Relaxed surfaces of Bi2O2Se (I4/mmm)

Miller indices refer to the conventional cell with roughly a = 3.9 Å, c = 12.2 Å. A slab's termination, or an adsorbate's site, needn't be the most stable one. Unless it was free, the lattice is the bulk crystal's, which may come from another functional.

A (001) slab (12 Bi, 12 O and 6 Se atoms), relaxed in r2SCAN+rVV10:
30
Lattice="3.8784 0 0 0 7.7568 0 0 0 32.7483" pbc="T T F"
Se 0 7.549 7.375
Bi 1.939 6.066 8.768
Bi 1.939 1.839 9.033
O 0 1.905 10.154
O 1.939 3.715 10.232
O 1.939 7.736 10.211
O 0 5.785 10.264
Bi 0 3.83 11.404
Bi 0 7.544 11.582
Se 1.939 5.888 13.205
Se 1.939 1.967 13.423
Bi 0 3.786 15.063
Bi 0 0.026 15.164
O 0 5.81 16.347
O 1.939 0.007 16.401
O 0 1.961 16.397
O 1.939 3.857 16.352
Bi 1.939 5.792 17.585
Bi 1.939 2.031 17.685
Se 0 3.851 19.325
Se 0 7.686 19.543
Bi 1.939 6.031 21.167
Bi 1.939 1.988 21.345
O 1.939 0.033 22.484
O 0 2.103 22.516
O 0 5.838 22.537
O 1.939 3.913 22.594
Bi 0 3.979 23.716
Bi 0 7.509 23.981
Se 1.939 6.025 25.374

A (001) slab (6 Bi, 6 O and 3 Se atoms), relaxed in r2SCAN+rVV10 with the first 7 atoms held:
15
Lattice="3.8784 0 0 0 3.8784 0 0 0 30.9579" pbc="T T F"
Bi 0 0 11.536
Se 1.939 1.939 13.326
Bi 0 0 15.117
O 1.939 0 16.374
O 0 1.939 16.374
Bi 1.939 1.939 17.632
Se 0 0 19.422
Se 0 0 7.537
Bi 1.939 1.939 8.967
O 1.939 0 10.352
O 0 1.939 10.352
Bi 1.939 1.939 21.055
O 1.939 0 22.477
O 0 1.939 22.477
Bi 0 0 23.577

A (103) slab (12 Bi, 12 O and 6 Se atoms), relaxed in r2SCAN+rVV10:
30
Lattice="3.8784 0 0 -1.9392 8.4266 0 0 0 29.8918" pbc="T T F"
O 1.939 2.122 7.266
Bi 0 8.331 7.822
Bi 0 2.944 8.121
Se 1.939 5.884 8.112
O 0 0.818 8.622
O 0 7.987 10
Bi 0 5.722 10.385
Se 1.939 3.058 10.598
Bi 0 0.417 11.005
O 1.939 6.648 11.457
O 0 5.251 12.894
Bi 0 3.08 13.392
Se 1.939 0.351 13.451
Bi 1.939 6.212 13.64
O 1.939 3.903 14.254
O 0 2.634 15.638
Bi 0 0.325 16.252
Se 0 6.186 16.441
Bi 1.939 3.457 16.499
O 1.939 1.286 16.997
O 1.939 8.315 18.434
Bi 1.939 6.12 18.887
Se 0 3.479 19.294
Bi 1.939 0.815 19.507
O 0 6.976 19.891
O 1.939 5.719 21.269
Se 0 0.652 21.78
Bi 1.939 3.592 21.77
Bi 0 6.632 22.07
O 0 4.415 22.626

A (101) slab (8 Bi, 8 O and 4 Se atoms), relaxed in r2SCAN+rVV10:
20
Lattice="3.8784 0 0 -1.9392 6.3971 0 0 0 28.1582" pbc="T T F"
Bi 1.939 0.567 7.387
O 0 1.828 7.541
Se 1.939 5.081 8.474
O 1.939 1.461 9.355
Bi 0 2.646 9.528
Bi 0 6.087 11.044
O 0 1.019 11.25
Se 1.939 4.009 12.238
O 1.939 0.503 13.135
Bi 0 1.746 13.387
Bi 0 5.17 14.771
O 0 0.016 15.023
Se 1.939 2.906 15.92
O 0 5.897 16.908
Bi 0 0.829 17.115
Bi 0 4.269 18.63
O 1.939 5.455 18.803
Se 1.939 1.835 19.684
O 0 5.088 20.617
Bi 1.939 6.349 20.771

A (112) slab (12 Bi, 12 O and 6 Se atoms), relaxed in r2SCAN+rVV10:
30
Lattice="5.4849 0 0 0 6.6846 0 0 0 28.4342" pbc="T T F"
Bi 0 4.013 7.677
O 1.312 2.317 8.025
O 4.173 2.317 8.025
Se 2.742 5.468 8.049
Bi 0 0.669 8.677
Bi 2.742 2.82 9.609
O 1.347 1.043 10.433
O 4.138 1.043 10.433
Se 0 4.434 10.391
Bi 2.742 6.068 11.078
Bi 0 1.627 12.25
Se 2.742 3.279 12.994
O 1.366 6.645 12.959
O 4.119 6.645 12.959
Bi 0 4.914 13.817
Bi 2.742 0.58 14.617
Se 0 2.214 15.44
O 1.376 5.532 15.475
O 4.109 5.532 15.475
Bi 2.742 3.866 16.184
Bi 0 6.11 17.356
Se 2.742 1.059 18.043
O 1.396 4.451 18.001
O 4.089 4.451 18.001
Bi 0 2.673 18.825
Bi 2.742 4.825 19.757
Se 0 0.025 20.385
O 1.431 3.177 20.409
O 4.054 3.177 20.409
Bi 2.742 1.48 20.758
